Relaxed crystal structures

NiAuIn (Imma), relaxed in r2SCAN:
{"group": "Imma", "cell": {"a": 5.532, "b": 6.635, "c": 5.982}, "sites": [["Ni", "4c", 0.25, 0.25, 0.25], ["Au", "4a", 0, 0, 0], ["In", "4b", 0, 0, 0.5]]}

MgNiIn4 (I4/mcm), relaxed in r2SCAN:
{"group": "I4/mcm", "cell": {"a": 6.768, "c": 11.069}, "sites": [["Mg", "4c", 0, 0, 0], ["Ni", "4a", 0, 0, 0.25], ["In", "16l", 0.1594, 0.6594, 0.1416]]}

MgNiIn4 (Cmcm), relaxed in r2SCAN:
{"group": "Cmcm", "cell": {"a": 4.188, "b": 15.511, "c": 7.925}, "sites": [["Mg", "4c", 0, 0.1382, 0.25], ["Ni", "4c", 0, 0.7614, 0.25], ["In", "8f", 0, 0.3132, 0.0518], ["In", "4c", 0, 0.9337, 0.25], ["In", "4b", 0, 0.5, 0]]}

Ho2NiIn (P4/mmm), relaxed in r2SCAN:
{"group": "P4/mmm", "cell": {"a": 3.398, "c": 7.681}, "sites": [["Ho", "2g", 0, 0, 0.2101], ["Ni", "1c", 0.5, 0.5, 0], ["In", "1d", 0.5, 0.5, 0.5]]}

Ho2NiIn (Cmcm), relaxed in r2SCAN:
{"group": "Cmcm", "cell": {"a": 3.608, "b": 27.452, "c": 3.73}, "sites": [["Ho", "4c", 0, 0.0591, 0.25], ["Ho", "4c", 0, 0.2045, 0.25], ["Ni", "4c", 0, 0.4734, 0.25], ["In", "4c", 0, 0.3683, 0.25]]}

Ca3Ni2In3 (C2/m), relaxed in r2SCAN:
{"group": "C2/m", "cell": {"a": 17.416, "b": 4.206, "c": 5.247, "beta": 99.66}, "sites": [["Ca", "2a", 0, 0, 0], ["Ca", "4i", 0.1622, 0, 0.5767], ["Ni", "4i", 0.2254, 0, 0.0851], ["In", "2d", 0, 0.5, 0.5], ["In", "4i", 0.3588, 0, 0.9264]]}

Ca3Ni2In3 (P-62m), relaxed in r2SCAN:
{"group": "P-62m", "cell": {"a": 7.132, "c": 4.311}, "sites": [["Ca", "3f", 0.3951, 0, 0], ["Ni", "2d", "1/3", "2/3", 0.5], ["In", "3g", 0.7362, 0, 0.5]]}

NiCdIn4 (I4/mcm), relaxed in r2SCAN:
{"group": "I4/mcm", "cell": {"a": 6.803, "c": 11.092}, "sites": [["Cd", "4c", 0, 0, 0], ["Ni", "4a", 0, 0, 0.25], ["In", "16l", 0.1568, 0.6568, 0.1422]]}
